Relaxed surfaces of Zr5Hg4Cu (P4/n)

Miller indices refer to the conventional cell with roughly a = 7.1 Å, c = 8.3 Å. A slab's termination, or an adsorbate's site, needn't be the most stable one. Unless it was free, the lattice is the bulk crystal's, which may come from another functional.

A (001) slab with H added as an adsorbate (4 Cu, 1 H, 16 Hg and 20 Zr atoms), relaxed in r2SCAN with the first 20 atoms held:
41
Lattice="7.2239 0 0 0 7.2239 0 0 0 29.3719" pbc="T T F"
Hg 6.262 0.414 6.285
Hg 4.574 3.197 6.285
Hg 0.414 4.574 6.285
Hg 3.197 6.262 6.285
Cu 1.806 1.806 6.753
Zr 3.99 1.065 8.31
Zr 6.846 2.547 8.31
Zr 2.547 3.99 8.31
Zr 5.418 5.418 8.288
Zr 1.065 6.846 8.31
Zr 1.806 1.806 10.437
Zr 6.12 0.333 10.506
Zr 4.716 3.279 10.506
Zr 0.333 4.716 10.506
Zr 3.279 6.12 10.506
Cu 5.418 5.418 12.389
Hg 3.914 1.078 12.512
Hg 6.922 2.534 12.512
Hg 2.534 3.914 12.512
Hg 1.078 6.922 12.512
Hg 6.145 0.3 14.358
Hg 4.691 3.32 14.362
Hg 0.3 4.69 14.366
Hg 3.309 6.145 14.369
Cu 1.81 1.809 14.489
Zr 3.959 1.105 16.362
Zr 6.893 2.516 16.371
Zr 2.512 3.945 16.38
Zr 1.091 6.882 16.365
Zr 5.416 5.418 16.461
Zr 6.183 0.414 18.533
Zr 1.86 1.812 18.547
Zr 3.179 6.136 18.518
Zr 4.733 3.227 18.644
Zr 0.304 4.586 18.655
H 6.027 4.11 20.036
Cu 5.297 5.602 20.135
Hg 4.061 0.879 20.573
Hg 2.667 4.052 20.61
Hg 0.983 6.699 20.581
Hg 7.111 2.243 20.766

A (001) slab with H added as an adsorbate (4 Cu, 1 H, 16 Hg and 20 Zr atoms), relaxed in r2SCAN with the first 20 atoms held:
41
Lattice="7.2239 0 0 0 7.2239 0 0 0 29.3719" pbc="T T F"
Hg 6.262 0.414 6.285
Hg 4.574 3.197 6.285
Hg 0.414 4.574 6.285
Hg 3.197 6.262 6.285
Cu 1.806 1.806 6.753
Zr 3.99 1.065 8.31
Zr 6.846 2.547 8.31
Zr 2.547 3.99 8.31
Zr 5.418 5.418 8.288
Zr 1.065 6.846 8.31
Zr 1.806 1.806 10.437
Zr 6.12 0.333 10.506
Zr 4.716 3.279 10.506
Zr 0.333 4.716 10.506
Zr 3.279 6.12 10.506
Cu 5.418 5.418 12.389
Hg 3.914 1.078 12.512
Hg 6.922 2.534 12.512
Hg 2.534 3.914 12.512
Hg 1.078 6.922 12.512
Hg 6.141 0.299 14.363
Hg 4.696 3.32 14.353
Hg 0.302 4.69 14.364
Hg 3.312 6.148 14.366
Cu 1.8 1.811 14.479
Zr 1.094 6.896 16.348
Zr 3.954 1.116 16.36
Zr 6.88 2.522 16.376
Zr 2.521 3.936 16.363
Zr 5.41 5.402 16.454
Zr 6.149 0.395 18.54
Zr 0.425 4.685 18.531
Zr 3.188 6.195 18.524
Zr 1.838 1.787 18.588
Zr 4.667 3.247 18.663
Cu 5.425 5.477 20.06
Hg 4.048 0.851 20.608
Hg 6.957 2.47 20.581
H 5.098 3.962 20.62
Hg 2.475 4.053 20.599
Hg 0.894 6.746 20.604

A (001) slab with H added as an adsorbate (4 Cu, 1 H, 16 Hg and 20 Zr atoms), relaxed in r2SCAN with the first 20 atoms held:
41
Lattice="7.2239 0 0 0 7.2239 0 0 0 29.3719" pbc="T T F"
Hg 6.262 0.414 6.285
Hg 4.574 3.197 6.285
Hg 0.414 4.574 6.285
Hg 3.197 6.262 6.285
Cu 1.806 1.806 6.753
Zr 3.99 1.065 8.31
Zr 6.846 2.547 8.31
Zr 2.547 3.99 8.31
Zr 5.418 5.418 8.288
Zr 1.065 6.846 8.31
Zr 1.806 1.806 10.437
Zr 6.12 0.333 10.506
Zr 4.716 3.279 10.506
Zr 0.333 4.716 10.506
Zr 3.279 6.12 10.506
Cu 5.418 5.418 12.389
Hg 3.914 1.078 12.512
Hg 6.922 2.534 12.512
Hg 2.534 3.914 12.512
Hg 1.078 6.922 12.512
Hg 6.151 0.307 14.361
Hg 4.685 3.305 14.361
Hg 0.307 4.685 14.361
Hg 3.305 6.151 14.361
Cu 1.806 1.806 14.504
Zr 3.932 1.113 16.377
Zr 6.904 2.499 16.377
Zr 2.499 3.932 16.377
Zr 5.418 5.418 16.409
Zr 1.113 6.904 16.377
Zr 6.128 0.371 18.557
Zr 4.708 3.241 18.557
Zr 0.371 4.708 18.557
Zr 3.241 6.128 18.557
Zr 1.806 1.806 18.753
Cu 5.418 5.418 20.142
Hg 4.111 0.863 20.614
Hg 6.724 2.749 20.614
Hg 2.749 4.111 20.614
Hg 0.863 6.724 20.614
H 1.806 1.806 20.834

A (001) slab with OH added as an adsorbate (4 Cu, 1 H, 16 Hg, 1 O and 20 Zr atoms), relaxed in r2SCAN with the first 20 atoms held:
42
Lattice="7.2239 0 0 0 7.2239 0 0 0 29.3719" pbc="T T F"
Hg 6.262 0.414 6.285
Hg 4.574 3.197 6.285
Hg 0.414 4.574 6.285
Hg 3.197 6.262 6.285
Cu 1.806 1.806 6.753
Zr 3.99 1.065 8.31
Zr 6.846 2.547 8.31
Zr 2.547 3.99 8.31
Zr 5.418 5.418 8.288
Zr 1.065 6.846 8.31
Zr 1.806 1.806 10.437
Zr 6.12 0.333 10.506
Zr 4.716 3.279 10.506
Zr 0.333 4.716 10.506
Zr 3.279 6.12 10.506
Cu 5.418 5.418 12.389
Hg 3.914 1.078 12.512
Hg 6.922 2.534 12.512
Hg 2.534 3.914 12.512
Hg 1.078 6.922 12.512
Hg 6.141 0.295 14.352
Hg 4.691 3.316 14.369
Hg 0.294 4.694 14.357
Hg 3.308 6.139 14.367
Cu 1.811 1.817 14.477
Zr 3.953 1.097 16.344
Zr 6.91 2.517 16.367
Zr 2.489 3.966 16.374
Zr 1.082 6.89 16.362
Zr 5.436 5.408 16.466
Zr 6.197 0.368 18.497
Zr 4.683 3.192 18.478
Zr 3.134 6.151 18.507
Zr 1.834 1.884 18.566
Zr 0.318 4.647 18.802
Cu 5.149 5.534 20.035
Hg 4.14 0.992 20.524
Hg 2.814 4.014 20.612
Hg 6.896 2.095 20.713
Hg 1.472 6.953 20.72
O 6.701 4.637 20.851
H 7.113 5.006 21.64

A (001) slab with OH added as an adsorbate (4 Cu, 1 H, 16 Hg, 1 O and 20 Zr atoms), relaxed in r2SCAN with the first 20 atoms held:
42
Lattice="7.2239 0 0 0 7.2239 0 0 0 29.3719" pbc="T T F"
Hg 6.262 0.414 6.285
Hg 4.574 3.197 6.285
Hg 0.414 4.574 6.285
Hg 3.197 6.262 6.285
Cu 1.806 1.806 6.753
Zr 3.99 1.065 8.31
Zr 6.846 2.547 8.31
Zr 2.547 3.99 8.31
Zr 5.418 5.418 8.288
Zr 1.065 6.846 8.31
Zr 1.806 1.806 10.437
Zr 6.12 0.333 10.506
Zr 4.716 3.279 10.506
Zr 0.333 4.716 10.506
Zr 3.279 6.12 10.506
Cu 5.418 5.418 12.389
Hg 3.914 1.078 12.512
Hg 6.922 2.534 12.512
Hg 2.534 3.914 12.512
Hg 1.078 6.922 12.512
Hg 6.145 0.3 14.363
Hg 4.69 3.311 14.367
Hg 0.292 4.689 14.365
Hg 3.308 6.144 14.363
Cu 1.802 1.802 14.488
Zr 3.932 1.104 16.366
Zr 6.901 2.493 16.369
Zr 2.492 3.928 16.356
Zr 5.414 5.426 16.45
Zr 1.107 6.897 16.371
Zr 4.623 3.2 18.467
Zr 0.419 4.616 18.513
Zr 3.202 6.205 18.501
Zr 6.242 0.436 18.563
Zr 1.81 1.787 18.892
Cu 5.396 5.361 19.978
Hg 6.495 2.872 20.668
Hg 2.874 4.383 20.677
Hg 0.631 6.493 20.741
Hg 4.392 0.593 20.762
O 2.241 1.936 21.004
H 1.64 1.739 21.731

A (001) slab with OH added as an adsorbate (4 Cu, 1 H, 16 Hg, 1 O and 20 Zr atoms), relaxed in r2SCAN with the first 20 atoms held:
42
Lattice="7.2239 0 0 0 7.2239 0 0 0 29.3719" pbc="T T F"
Hg 6.262 0.414 6.285
Hg 4.574 3.197 6.285
Hg 0.414 4.574 6.285
Hg 3.197 6.262 6.285
Cu 1.806 1.806 6.753
Zr 3.99 1.065 8.31
Zr 6.846 2.547 8.31
Zr 2.547 3.99 8.31
Zr 5.418 5.418 8.288
Zr 1.065 6.846 8.31
Zr 1.806 1.806 10.437
Zr 6.12 0.333 10.506
Zr 4.716 3.279 10.506
Zr 0.333 4.716 10.506
Zr 3.279 6.12 10.506
Cu 5.418 5.418 12.389
Hg 3.914 1.078 12.512
Hg 6.922 2.534 12.512
Hg 2.534 3.914 12.512
Hg 1.078 6.922 12.512
Hg 6.148 0.307 14.36
Hg 4.681 3.304 14.356
Hg 0.312 4.689 14.357
Hg 3.294 6.158 14.375
Cu 1.81 1.798 14.503
Zr 3.954 1.106 16.404
Zr 6.885 2.508 16.37
Zr 2.511 3.939 16.387
Zr 5.417 5.418 16.408
Zr 1.096 6.889 16.398
Zr 4.673 3.251 18.546
Zr 0.368 4.699 18.513
Zr 6.128 0.361 18.615
Zr 1.785 1.804 18.612
Zr 3.278 6.138 18.581
Cu 5.424 5.447 20.31
Hg 3.985 1.035 20.595
Hg 6.86 2.466 20.628
Hg 2.542 3.987 20.578
Hg 1.08 6.76 20.584
O 6.034 4.334 21.79
H 5.312 4.066 22.37

A (001) slab (4 Cu, 16 Hg and 20 Zr atoms), relaxed in r2SCAN with the first 20 atoms held:
40
Lattice="7.2239 0 0 0 7.2239 0 0 0 29.3719" pbc="T T F"
Hg 6.262 0.414 6.285
Hg 4.574 3.197 6.285
Hg 0.414 4.574 6.285
Hg 3.197 6.262 6.285
Cu 1.806 1.806 6.753
Zr 3.99 1.065 8.31
Zr 6.846 2.547 8.31
Zr 2.547 3.99 8.31
Zr 5.418 5.418 8.288
Zr 1.065 6.846 8.31
Zr 1.806 1.806 10.437
Zr 6.12 0.333 10.506
Zr 4.716 3.279 10.506
Zr 0.333 4.716 10.506
Zr 3.279 6.12 10.506
Cu 5.418 5.418 12.389
Hg 3.914 1.078 12.512
Hg 6.922 2.534 12.512
Hg 2.534 3.914 12.512
Hg 1.078 6.922 12.512
Hg 6.146 0.303 14.361
Hg 4.69 3.309 14.363
Hg 0.301 4.688 14.363
Hg 3.31 6.145 14.361
Cu 1.802 1.811 14.478
Zr 3.94 1.105 16.369
Zr 6.893 2.506 16.372
Zr 2.506 3.945 16.371
Zr 5.416 5.421 16.439
Zr 1.105 6.893 16.369
Zr 6.158 0.382 18.562
Zr 1.806 1.806 18.592
Zr 4.674 3.231 18.561
Zr 0.38 4.677 18.561
Zr 3.229 6.162 18.562
Cu 5.416 5.419 20.121
Hg 4.029 0.954 20.593
Hg 6.803 2.66 20.591
Hg 2.657 4.034 20.591
Hg 0.95 6.805 20.592
